Relaxed point defects in SbNaCs2Cl6 (Fm-3m)

Each is one defect in a periodic cell, named by the atoms that it adds and removes. Nearby atoms may have rearranged, and its site needn't be the most stable one. Unless it was free, the lattice is the bulk crystal's, which may come from another functional.

Cs in place of one Cl atom (Cl29Cs11Na5Sb5, charge +2), relaxed in r2SCAN+rVV10:
50
Lattice="0 10.6741 0 -10.6741 5.337 -5.337 -5.337 5.337 10.6741" pbc="T T T"
Cl -10.618 8.072 -5.233
Cl -10.286 15.892 -2.833
Cs -8.031 8.122 -2.377
Cl -10.631 10.746 -2.421
Cs -7.982 13.022 -1.909
Cl -5.19 7.937 -0.108
Cl -10.768 7.984 -0.074
Cl -0.298 8.212 -0.145
Sb -5.266 5.323 -0.048
Cl -2.652 5.323 -0.044
Na -5.398 10.614 -0.015
Na -10.599 15.948 -0.049
Cl -7.915 5.324 0.085
Cl -5.189 13.335 0.119
Sb -10.82 10.614 0.158
Cl -2.482 10.923 0.235
Cl -10.675 13.233 0.261
Cl -8.1 10.51 0.371
Cs -13.393 18.36 2.178
Cl -5.241 5.399 2.51
Cs -13.493 13.46 2.47
Cs -7.907 7.857 2.627
Cs -2.631 7.942 2.637
Cl -5.201 10.56 2.641
Cs -7.807 13.338 2.574
Cs -2.616 2.81 2.677
Cl -10.789 16.008 2.717
Cl -11.385 10.538 2.874
Cl -2.59 10.514 5.101
Cl -7.82 10.785 5.137
Cl -5.209 13.289 5.138
Cl -2.705 5.385 5.229
Sb -5.236 10.629 5.213
Na -10.293 11.176 5.232
Cl -8.164 15.526 5.231
Na -5.468 5.311 5.291
Cl -10.118 7.895 5.253
Cl -5.441 8.008 5.267
Sb -10.716 16.039 5.327
Na -15.948 16.154 5.348
Cl -11.532 13.446 5.38
Cl -13.32 16.716 5.485
Cs -13.024 9.373 5.582
Cl -10.833 10.58 7.842
Cl -5.307 10.692 7.926
Cs -8 13.272 7.949
Cl -5.714 5.512 8.018
Cs -8.001 8.196 7.988
Cl -10.582 16.087 8.005
Sb -5.464 5.507 10.586

Cs in place of one Cl atom (Cl29Cs11Na5Sb5, charge +1, atomic moments summing to 0.5 μB), loosely relaxed in r2SCAN+rVV10:
50
Lattice="0 10.6741 0 -10.6741 5.337 -5.337 -5.337 5.337 10.6741" pbc="T T T"
Cl -10.429 8.209 -5.195
Cl -10.061 15.844 -2.783
Cs -8.075 8.133 -2.428
Cl -10.666 10.799 -2.445
Cs -8.045 13.044 -1.906
Cl -5.373 7.932 -0.079
Cl -10.841 7.982 -0.15
Na -10.616 15.942 -0.09
Sb -5.308 5.344 -0.024
Cl -2.665 5.379 -0.034
Na -5.442 10.637 -0.015
Cl -2.853 10.669 0.019
Sb -10.86 10.612 0.124
Cl -5.289 13.355 0.124
Cl -7.933 5.308 0.173
Cl -8.141 10.5 0.337
Cl -10.681 13.227 0.32
Cs -13.462 18.398 2.166
Cs -2.609 2.61 2.493
Cl -5.223 5.417 2.529
Cs -2.625 8.066 2.47
Cs -13.54 13.42 2.479
Cs -7.924 7.881 2.627
Cs -7.824 13.31 2.599
Cl -5.356 10.534 2.68
Cl -10.795 16.077 2.691
Cl -11.271 10.477 2.867
Cl -2.599 10.481 5.062
Cl -5.159 13.287 5.051
Cl -2.718 5.413 5.188
Sb -5.269 10.626 5.236
Cl -7.826 10.837 5.249
Na -5.465 5.306 5.293
Cl -9.962 7.842 5.348
Cl -5.51 8.02 5.276
Sb -15.935 10.93 5.264
Na -10.288 11.213 5.277
Cl -11.554 13.446 5.33
Cl -8.134 15.437 5.283
Sb -10.704 16.025 5.317
Na -15.947 16.211 5.333
Cl -13.272 16.679 5.435
Cs -12.881 9.304 5.601
Cl -10.814 10.617 7.886
Cl -5.321 10.686 7.949
Cl -5.495 5.549 7.988
Cl -10.745 16.06 7.969
Cs -7.984 8.048 8.195
Cs -7.987 13.477 8.184
Cl -5.381 13.578 10.485

Cs in place of one Sb atom (Cl30Cs11Na5Sb4, charge -2), relaxed in r2SCAN+rVV10:
50
Lattice="0 10.6741 0 -10.6741 5.337 -5.337 -5.337 5.337 10.6741" pbc="T T T"
Cs -10.675 5.348 -5.32
Cs -8.11 7.859 -2.787
Cs -8.107 13.47 -2.796
Cl -5.417 10.672 -2.7
Cl -10.651 10.698 -2.585
Cl -10.657 15.977 -2.269
Sb -5.359 5.335 -0.042
Cl -2.753 5.344 0.016
Na -0.001 5.346 0.003
Cl -5.478 7.957 -0.038
Cl -3.057 10.649 -0.015
Sb -10.711 10.673 0.025
Cl -8.105 10.673 -0.021
Na -5.545 10.673 -0.025
Cl -5.451 13.382 -0.031
Cl -7.996 5.323 0.111
Cl -10.689 8.044 0.101
Cl -13.368 16.006 0.063
Cl -10.698 13.292 0.151
Na -10.69 16.008 0.217
Cs -2.553 2.523 2.548
Cs -2.549 8.133 2.547
Cl -5.297 5.329 2.564
Cs -8.003 8.003 2.665
Cl -10.568 10.655 2.662
Cl -5.426 10.666 2.663
Cs -8 13.335 2.668
Cs -13.452 13.201 2.773
Cl -10.707 16.022 2.773
Cs -13.447 18.815 2.766
Na -5.311 5.329 5.128
Cl -5.31 8.04 5.206
Cl -5.308 13.291 5.198
Cl -8.002 16.009 5.234
Cl -2.635 5.335 5.253
Cl -12.953 10.667 5.313
Cl -7.902 10.673 5.345
Sb -5.291 10.666 5.306
Cl -16.002 13.633 5.328
Cl -13.249 16.009 5.316
Cl -10.538 7.957 5.376
Na -10.464 10.669 5.359
Cl -10.541 13.382 5.368
Sb -10.648 16.008 5.38
Cl -5.325 5.325 7.621
Cl -5.349 10.66 7.906
Cl -10.61 10.667 8.034
Cs -7.884 7.857 8.111
Cs -7.886 13.472 8.104
Cl -5.316 13.069 10.615

Na in place of one Cl atom (Cl29Cs10Na6Sb5, charge +2), relaxed in r2SCAN+rVV10:
50
Lattice="0 10.6741 0 -10.6741 5.337 -5.337 -5.337 5.337 10.6741" pbc="T T T"
Cl -6.31 5.494 -3.084
Cl -10.468 15.832 -2.772
Cs -8.007 13.145 -2.509
Cl -10.614 10.657 -2.185
Cs -8.074 8.256 -2.049
Cl -2.686 5.073 -0.182
Sb -5.337 5.297 -0.161
Cl -5.383 13.361 -0.119
Cl -5.142 7.941 0.013
Cl -0.286 7.913 -0.003
Na -5.437 10.645 -0.013
Na -10.613 16.019 -0.019
Cl -2.193 10.863 0.095
Cl -10.687 13.293 0.08
Cl -7.918 5.392 0.188
Cl -10.797 8.075 0.196
Sb -10.846 10.707 0.295
Cl -8.154 10.676 0.419
Cs -13.514 13.603 2.244
Cl -5.184 5.273 2.33
Cs -2.647 8 2.647
Cl -5.088 10.738 2.598
Cs -7.923 13.458 2.636
Cs -13.481 18.403 2.615
Cs -2.598 2.712 2.695
Cs -7.95 7.882 2.697
Cl -10.776 15.992 2.734
Cl -12.117 10.743 3.31
Cl -7.858 10.69 4.971
Cl -2.69 5.404 5.134
Cl -5.348 8.002 5.125
Sb -5.265 10.684 5.168
Cl -2.615 10.729 5.157
Cl -10.439 13.301 5.238
Cl -5.291 13.296 5.217
Cl -8.031 15.99 5.232
Na -5.357 5.309 5.313
Na -10.386 10.484 5.282
Sb -10.657 15.962 5.339
Sb -15.843 21.095 5.304
Cl -10.644 7.878 5.383
Cl -15.39 13.094 5.402
Na -12.825 12.219 5.473
Cl -13.322 15.939 5.526
Cs -7.92 7.876 7.864
Cl -5.43 10.622 7.874
Cs -8.004 13.247 7.878
Cl -10.526 15.918 8.019
Cl -5.473 5.195 8.054
Na -5.323 10.465 10.58

Na in place of one Cl atom (Cl29Cs10Na6Sb5, charge +1, atomic moments summing to 0.5 μB), relaxed in r2SCAN+rVV10:
50
Lattice="0 10.6741 0 -10.6741 5.337 -5.337 -5.337 5.337 10.6741" pbc="T T T"
Cl -6.305 5.46 -3.049
Cl -10.44 15.948 -2.699
Cs -8.08 13.172 -2.591
Cl -10.595 10.648 -2.313
Cs -8.093 8.231 -2.113
Cl -2.711 5.109 -0.188
Cl -5.523 13.388 -0.16
Sb -5.384 5.305 -0.147
Na -5.354 10.675 -0.008
Cl -2.697 10.765 0
Na -10.629 16.026 -0.005
Cl -5.266 7.94 0.069
Cl -0.034 7.876 0.064
Cl -10.665 13.31 0.051
Cl -7.947 5.422 0.235
Cl -10.82 8.074 0.167
Sb -10.831 10.704 0.206
Cl -8.134 10.656 0.388
Cs -13.492 13.568 2.246
Cl -5.19 5.223 2.343
Cs -2.623 8.129 2.529
Cs -2.589 2.576 2.567
Cs -13.485 18.458 2.646
Cs -7.962 7.911 2.723
Cl -5.222 10.76 2.668
Cs -7.965 13.428 2.655
Cl -10.782 16.01 2.717
Cl -11.736 10.733 3.089
Cl -2.665 5.441 5.035
Cl -7.859 10.718 5.011
Cl -5.336 8.011 5.118
Sb -5.281 10.687 5.226
Cl -2.629 10.715 5.173
Na -5.328 5.314 5.305
Cl -10.56 13.277 5.284
Cl -5.282 13.3 5.262
Sb -10.687 15.943 5.346
Cl -8.01 15.965 5.286
Cl -10.668 7.869 5.448
Na -10.338 10.46 5.355
Na -12.873 11.965 5.392
Cl -15.321 13.158 5.403
Cl -13.295 15.986 5.426
Sb -15.7 21.131 5.351
Cl -5.419 10.598 7.936
Cl -5.208 5.257 8.025
Cs -7.902 7.728 8.038
Cl -10.694 15.875 7.983
Cs -7.923 13.449 8.09
Na -5.338 10.486 10.648

Na in place of one Sb atom (Cl30Cs10Na6Sb4, charge -2), relaxed in r2SCAN+rVV10:
50
Lattice="0 10.6741 0 -10.6741 5.337 -5.337 -5.337 5.337 10.6741" pbc="T T T"
Cs -8.142 7.846 -2.827
Cs -8.144 13.485 -2.83
Cl -5.32 5.332 -2.605
Cl -10.638 10.673 -2.612
Cl -10.664 16.003 -2.636
Sb -5.345 5.332 0.015
Cl -2.726 5.335 0.028
Cl -10.651 8.036 0.039
Cl -5.389 7.962 0.007
Cl -13.271 10.672 -0.028
Sb -10.651 10.668 0.006
Cl -8.011 10.671 0.013
Na -5.302 10.668 -0.035
Cl -2.704 10.666 -0.002
Cl -10.652 13.298 0.046
Cl -5.385 13.375 0.01
Na -10.702 16.002 -0.037
Cl -7.99 5.329 0.053
Cs -2.51 2.512 2.517
Cs -2.506 8.15 2.517
Cl -5.339 5.331 2.654
Cs -8.003 8.004 2.664
Cl -10.62 10.666 2.652
Cl -5.384 10.669 2.676
Cs -8.003 13.337 2.664
Cl -10.672 16.012 2.675
Cs -13.495 13.186 2.809
Cs -13.492 18.826 2.809
Cl -10.618 7.966 5.324
Cl -5.352 8.041 5.283
Na -16.002 10.675 5.337
Cl -13.295 10.668 5.327
Cl -7.991 10.672 5.314
Sb -5.351 10.671 5.318
Cl -2.731 10.67 5.348
Cl -5.352 13.303 5.282
Cl -16.008 13.392 5.334
Cl -10.614 13.378 5.32
Na -16.006 16.008 5.332
Cl -13.275 16.001 5.302
Sb -10.659 16.008 5.316
Cl -8.014 16.01 5.278
Cl -16.003 18.622 5.33
Na -5.301 5.336 5.363
Na -10.698 10.673 5.367
Cl -5.361 10.665 7.937
Cl -10.685 16.004 7.935
Cl -5.333 5.332 7.957
Cs -7.854 7.844 8.157
Cs -7.85 13.489 8.159

Sb in place of one Cl atom (Cl29Cs10Na5Sb6, charge +2), loosely relaxed in r2SCAN+rVV10:
50
Lattice="0 10.6741 0 -10.6741 5.337 -5.337 -5.337 5.337 10.6741" pbc="T T T"
Cl -9.587 5.203 -2.931
Cs -7.824 8.19 -2.375
Cl -10.634 10.592 -2.332
Cs -8 12.971 -2.231
Na -10.588 15.973 -0.165
Sb -5.243 5.277 0.005
Cl -5.231 7.923 0.041
Cl -10.695 8.023 -0.031
Na -5.426 10.62 -0.018
Cl -2.827 10.692 0.011
Cl -10.777 13.258 -0.023
Cl -5.346 13.33 -0.002
Cl -7.879 5.301 0.051
Sb -10.828 10.585 0.11
Cl -2.584 5.144 0.157
Cl -8.141 10.599 0.281
Cs -13.348 13.86 2.387
Cs -13.615 18.49 2.42
Cs -7.827 7.832 2.515
Cs -2.802 2.577 2.601
Cl -5.305 5.264 2.603
Cs -2.674 7.962 2.588
Cs -7.956 13.458 2.576
Cl -5.38 10.622 2.694
Cl -10.711 16.232 2.685
Cl -11.898 10.949 3.197
Cl -2.674 5.174 5.128
Cl -7.903 10.139 5.117
Cl -2.635 10.769 5.064
Sb -5.342 10.576 5.233
Cl -15.245 13.044 5.235
Cl -10.558 13.815 5.187
Na -5.396 5.276 5.301
Cl -5.119 7.979 5.253
Cl -5.662 13.238 5.282
Na -15.931 15.745 5.303
Cl -8.087 16.245 5.305
Sb -10.688 16.261 5.309
Cl -15.99 18.527 5.342
Na -10.208 11.096 5.402
Cl -13.256 15.946 5.421
Sb -13.187 10.843 5.472
Cl -11.963 8.653 5.557
Cl -10.615 15.986 7.907
Cl -5.416 5.166 8.013
Cl -5.482 10.609 7.967
Cl -10.483 10.752 8.015
Cs -7.937 7.933 8.128
Cs -8.001 13.35 8.123
Sb -5.382 15.735 10.54

Sb in place of one Cl atom (Cl29Cs10Na5Sb6, charge -2), loosely relaxed in r2SCAN+rVV10:
50
Lattice="0 10.6741 0 -10.6741 5.337 -5.337 -5.337 5.337 10.6741" pbc="T T T"
Na -10.662 10.667 -5.328
Cs -8.205 8.032 -2.665
Cs -8.2 13.316 -2.671
Cl -10.782 10.676 -2.589
Cl -10.869 16.003 -2.512
Cl -8.006 5.341 -0.067
Cl -8.064 10.666 -0.108
Cl -0.213 2.804 -0.02
Sb -5.336 5.335 -0.018
Cl -0.2 7.858 -0.02
Cl -5.46 7.963 -0.011
Na -5.446 10.674 -0.033
Cl -2.934 10.67 -0.014
Cl -5.47 13.38 -0.02
Na -10.651 16.004 0.043
Cl -2.767 5.332 0.146
Cl -10.689 8.039 0.099
Cl -13.303 10.679 0.147
Sb -10.687 10.67 0.055
Cl -10.672 13.297 0.108
Cl -13.314 15.994 0.094
Cs -2.641 2.501 2.509
Cs -2.639 8.162 2.508
Cl -5.383 5.328 2.635
Cs -7.963 7.969 2.645
Cl -10.347 10.664 2.641
Cs -13.508 13.384 2.649
Cs -7.962 13.367 2.644
Cl -5.422 10.67 2.677
Cl -10.645 16.01 2.692
Cs -13.499 18.632 2.657
Cl -5.298 8.039 5.222
Cl -5.268 13.302 5.221
Cl -8.017 16.001 5.236
Na -5.302 5.333 5.281
Cl -10.422 7.944 5.348
Sb -15.691 10.67 5.317
Sb -13.13 10.68 5.305
Cl -7.814 10.695 5.321
Sb -5.256 10.671 5.316
Cl -10.42 13.393 5.341
Cl -13.296 16 5.285
Sb -10.619 16.001 5.324
Na -10.331 10.664 5.389
Cl -5.571 5.339 7.828
Cl -5.392 10.67 7.934
Cl -10.751 15.997 7.936
Cl -10.4 10.674 8.087
Cs -7.984 7.846 8.157
Cs -7.977 13.493 8.159

Sb in place of one Cl atom (Cl29Cs10Na5Sb6, charge +3, atomic moments summing to 0.6 μB), loosely relaxed in r2SCAN+rVV10:
50
Lattice="0 10.6741 0 -10.6741 5.337 -5.337 -5.337 5.337 10.6741" pbc="T T T"
Cl -9.779 15.834 -2.951
Cs -7.888 8.233 -2.329
Cl -10.645 10.635 -2.269
Cs -7.986 12.993 -2.124
Sb -5.233 5.286 -0.056
Na -10.578 15.968 -0.134
Cl -2.598 5.151 0.029
Cl -7.86 5.303 0.048
Cl -5.135 7.924 0.015
Cl -0.189 7.899 -0.044
Cl -10.686 8.027 -0.012
Na -5.343 10.619 -0.025
Cl -5.248 13.323 0.006
Cl -10.747 13.25 0.079
Sb -10.793 10.595 0.168
Cl -2.516 10.748 0.243
Cl -8.112 10.598 0.304
Cs -13.62 18.482 2.338
Cs -13.357 13.888 2.437
Cl -5.228 5.293 2.477
Cs -7.769 7.83 2.489
Cs -7.905 13.472 2.553
Cs -2.737 2.687 2.689
Cs -2.637 7.915 2.677
Cl -5.3 10.592 2.656
Cl -10.729 16.25 2.728
Cl -11.942 10.98 3.323
Cl -2.62 10.757 5.062
Cl -2.663 5.209 5.248
Na -5.387 5.27 5.231
Cl -7.858 10.02 5.154
Sb -5.284 10.558 5.206
Cl -15.525 13.046 5.204
Cl -5.615 13.237 5.216
Cl -10.582 13.799 5.203
Cl -8.082 16.196 5.231
Cl -5.069 7.965 5.27
Na -10.078 11.113 5.295
Na -15.935 15.786 5.28
Sb -10.662 16.239 5.326
Cl -13.258 15.899 5.513
Cl -12.215 8.599 5.552
Sb -13.163 10.825 5.556
Cl -10.866 10.872 7.811
Cl -5.427 10.652 7.932
Cl -10.491 15.974 7.947
Cl -5.611 5.104 7.982
Cs -8.045 13.193 7.994
Cs -7.87 7.956 8.085
Sb -5.412 15.743 10.469

Sb in place of one Cl atom (Cl29Cs10Na5Sb6, charge +1, atomic moments summing to 0.5 μB), loosely relaxed in r2SCAN+rVV10:
50
Lattice="0 10.6741 0 -10.6741 5.337 -5.337 -5.337 5.337 10.6741" pbc="T T T"
Cl -9.806 5.367 -2.897
Cs -7.918 13.118 -2.504
Cs -7.837 8.235 -2.448
Cl -10.618 10.644 -2.35
Cl -10.881 13.272 -0.076
Na -10.614 15.989 -0.148
Cl -7.922 5.284 0.004
Sb -5.29 5.324 0.015
Cl -5.364 7.963 0.032
Cl -10.6 8.059 -0.044
Cl -2.929 10.646 0.019
Na -5.493 10.668 -0.013
Cl -5.365 13.373 -0.009
Cl -2.644 5.333 0.148
Sb -10.838 10.629 0.08
Cl -8.167 10.74 0.195
Cs -2.741 2.572 2.492
Cs -7.934 7.864 2.525
Cs -2.664 8.062 2.521
Cs -13.558 18.4 2.513
Cl -5.349 5.305 2.635
Cs -7.979 13.488 2.61
Cs -13.416 13.736 2.559
Cl -10.69 16.096 2.629
Cl -5.444 10.667 2.696
Cl -11.988 10.719 3.279
Cl -2.667 5.063 5.072
Cl -2.609 10.84 5.078
Cl -4.959 8.009 5.227
Cl -7.804 10.025 5.22
Sb -5.308 10.593 5.25
Na -5.381 5.301 5.306
Cl -10.927 7.988 5.345
Cl -15.992 13.272 5.342
Cl -5.7 13.256 5.33
Cl -10.335 13.404 5.291
Na -15.987 15.967 5.3
Sb -10.636 16.084 5.308
Cl -8.056 16.376 5.337
Na -10.209 10.756 5.406
Cl -13.308 15.866 5.434
Cl -15.874 18.644 5.356
Sb -13.215 10.801 5.549
Cl -10.619 16.034 7.933
Cl -5.319 5.324 7.986
Cl -5.466 10.609 7.96
Cl -10.475 10.706 8.066
Cs -8.009 7.941 8.171
Cs -7.994 13.405 8.153
Sb -5.391 15.97 10.533

Sb in place of one Cl atom (Cl29Cs10Na5Sb6, charge -1, atomic moments summing to 0.4 μB), loosely relaxed in r2SCAN+rVV10:
50
Lattice="0 10.6741 0 -10.6741 5.337 -5.337 -5.337 5.337 10.6741" pbc="T T T"
Na -10.663 10.673 -5.329
Cs -8.103 8.006 -2.632
Cl -10.789 10.673 -2.622
Cs -8.104 13.315 -2.625
Cl -10.837 16.007 -2.605
Cl -8.09 10.649 -0.154
Cl -7.966 5.342 -0.083
Sb -5.331 5.335 0.004
Cl -10.687 8.033 0.027
Cl -5.431 7.958 0.016
Sb -10.696 10.668 0.023
Na -5.493 10.669 -0.008
Cl -2.981 10.676 -0.003
Cl -10.646 13.3 0.047
Cl -5.446 13.38 -0.009
Cl -13.311 15.964 0.009
Na -10.636 16.004 -0.002
Cl -2.693 5.323 0.092
Cl -13.316 10.7 0.165
Cs -2.658 2.534 2.533
Cs -2.661 8.129 2.539
Cl -10.342 10.644 2.617
Cs -13.404 13.406 2.581
Cs -13.366 18.599 2.566
Cl -5.377 5.336 2.658
Cs -7.978 7.957 2.677
Cl -5.441 10.673 2.712
Cs -7.981 13.377 2.673
Cl -10.633 16.031 2.666
Sb -13.246 10.64 5.247
Na -5.324 5.337 5.329
Cl -5.353 8.045 5.296
Sb -15.909 10.671 5.318
Sb -5.27 10.681 5.337
Cl -5.224 13.309 5.272
Cl -15.929 13.356 5.333
Cl -10.68 13.372 5.277
Cl -8.042 15.95 5.306
Cl -13.303 16.037 5.272
Sb -10.67 15.996 5.319
Cl -15.95 18.662 5.332
Cl -10.571 7.959 5.365
Na -10.366 10.666 5.373
Cl -7.844 10.782 5.415
Cl -5.6 5.348 7.931
Cl -10.754 15.958 7.927
Cl -5.325 10.683 7.976
Cl -10.475 10.696 8.088
Cs -8.012 7.884 8.156
Cs -7.996 13.458 8.155

Sb in place of one Cs atom (Cl30Cs9Na5Sb6, charge +4), relaxed in r2SCAN+rVV10:
50
Lattice="0 10.6741 0 -10.6741 5.337 -5.337 -5.337 5.337 10.6741" pbc="T T T"
Na -10.681 10.554 -5.216
Cl -10.854 15.926 -2.981
Cl -5.572 5.326 -2.694
Cl -11.126 10.789 -2.592
Cs -8.105 13.441 -2.555
Sb -6.804 8.749 -2.547
Cl -7.841 10.234 -0.828
Cl -5.289 8.105 -0.358
Cl -2.702 5.262 -0.154
Sb -5.377 5.264 -0.071
Cl -10.84 8.092 -0.077
Cl -2.428 10.382 -0.133
Sb -10.797 10.691 -0.062
Cl -5.365 13.392 -0.128
Na -10.638 16.071 -0.09
Cl -0.34 2.355 -0.03
Cl -10.709 13.349 -0.044
Cl -7.97 5.291 0.112
Cl -13.245 10.742 0.142
Na -5.306 10.768 0.179
Cs -8.007 8.107 2.532
Cs -13.289 18.715 2.465
Cl -5.317 5.317 2.567
Cl -10.711 10.714 2.638
Cs -13.265 13.377 2.604
Cs -2.814 2.712 2.743
Cs -2.847 7.959 2.732
Cs -8.009 13.313 2.715
Cl -10.75 16.029 2.716
Cl -5.378 10.651 2.779
Na -5.36 5.333 5.225
Cl -2.684 10.655 5.229
Sb -10.647 16.121 5.161
Cl -8.201 16.192 5.185
Cl -10.873 7.953 5.299
Na -10.608 10.685 5.292
Cl -15.811 18.934 5.25
Cl -5.327 8.018 5.447
Cl -7.935 10.625 5.362
Sb -5.275 10.649 5.416
Cl -13.675 10.913 5.406
Cl -5.338 13.338 5.404
Cl -10.678 13.387 5.674
Cl -13.404 15.46 6.347
Cs -8.054 8.213 7.884
Cs -7.825 13.036 7.935
Cl -5.067 10.674 8.115
Cl -10.39 15.837 8.071
Cl -5.305 5.349 8.236
Sb -5.372 15.999 10.647

Sb in place of one Na atom (Cl30Cs10Na4Sb6, charge +2), relaxed in r2SCAN+rVV10:
50
Lattice="0 10.6741 0 -10.6741 5.337 -5.337 -5.337 5.337 10.6741" pbc="T T T"
Cs -8.096 7.983 -2.724
Cs -8.092 13.363 -2.723
Cl -10.641 16.009 -2.73
Cl -5.394 5.324 -2.608
Cl -10.7 10.674 -2.615
Cl -5.384 10.678 -2.603
Cl -2.727 5.339 -0.062
Cl -2.734 10.659 -0.063
Sb -5.333 5.335 -0.002
Na -0.012 5.333 0.022
Cl -10.69 8.044 0.045
Cl -5.343 8.046 -0.013
Cl -13.254 10.669 0.011
Sb -10.755 10.674 0.037
Sb -5.333 10.675 -0.004
Cl -10.698 13.3 0.046
Cl -5.321 13.354 0
Cl -13.361 16.009 0.047
Na -10.657 16.01 -0.03
Cl -7.94 5.322 0.054
Cl -7.93 10.679 0.052
Cl -5.266 5.334 2.604
Cl -10.712 10.671 2.645
Cl -5.28 10.665 2.595
Cs -2.572 2.687 2.717
Cs -2.574 7.981 2.717
Cs -13.338 13.34 2.665
Cl -10.691 16.007 2.749
Cs -13.337 18.675 2.664
Cs -8.052 7.983 2.755
Cs -8.049 13.36 2.756
Sb -10.708 16.006 5.247
Na -5.36 5.333 5.32
Cl -10.714 7.96 5.304
Sb -15.921 10.669 5.294
Cl -13.421 10.675 5.32
Cl -10.712 13.377 5.305
Cl -13.317 16.007 5.279
Cl -8.059 16.007 5.294
Cl -15.977 18.716 5.284
Cl -5.289 8.042 5.359
Na -10.642 10.668 5.35
Cl -7.943 10.672 5.371
Sb -5.295 10.67 5.418
Cl -5.288 13.299 5.362
Cs -7.95 8.024 7.909
Cl -5.311 10.668 7.915
Cs -7.95 13.321 7.908
Cl -5.285 5.334 8.024
Cl -5.313 7.961 10.621

Sb in place of one Na atom (Cl30Cs10Na4Sb6, charge +1, atomic moments summing to 0.6 μB), relaxed in r2SCAN+rVV10:
50
Lattice="0 10.6741 0 -10.6741 5.337 -5.337 -5.337 5.337 10.6741" pbc="T T T"
Na -10.672 10.681 -5.308
Cl -5.401 5.3 -2.66
Cs -8.035 7.939 -2.668
Cs -8.033 13.387 -2.664
Cl -10.661 16.01 -2.727
Cl -10.68 10.671 -2.616
Cl -5.39 10.66 -2.648
Cl -2.673 5.367 -0.071
Cl -2.685 10.684 -0.078
Sb -5.331 5.336 -0.002
Cl -10.725 8.033 0.033
Cl -5.368 8.005 -0.033
Cl -13.273 10.672 0.012
Sb -10.747 10.664 0.027
Sb -5.33 10.673 -0.002
Cl -10.712 13.293 0.035
Cl -5.325 13.343 0.002
Na -10.668 16.002 -0.036
Cl -7.99 5.306 0.062
Cl -7.973 10.66 0.069
Cl -10.712 10.665 2.636
Cl -5.271 10.689 2.643
Cs -2.63 2.729 2.66
Cl -5.261 5.37 2.657
Cs -7.998 7.945 2.698
Cs -2.632 7.958 2.657
Cs -13.34 13.346 2.661
Cs -7.993 13.393 2.699
Cl -10.689 15.999 2.725
Cs -13.337 18.669 2.67
Na -5.361 5.342 5.331
Cl -10.698 7.952 5.289
Sb -15.927 10.68 5.305
Cl -13.398 10.672 5.318
Na -10.64 10.66 5.339
Cl -15.951 13.311 5.298
Cl -10.7 13.367 5.272
Cl -13.304 16.008 5.29
Sb -10.692 15.996 5.256
Cl -8.052 16.004 5.309
Cl -15.963 18.725 5.297
Cl -5.308 8.05 5.374
Cl -7.948 10.677 5.354
Sb -5.309 10.681 5.41
Cl -2.697 10.67 5.376
Cl -5.301 13.311 5.395
Cl -5.312 10.678 7.942
Cl -5.287 5.341 8.032
Cs -8.003 8.062 7.967
Cs -8.008 13.287 7.966
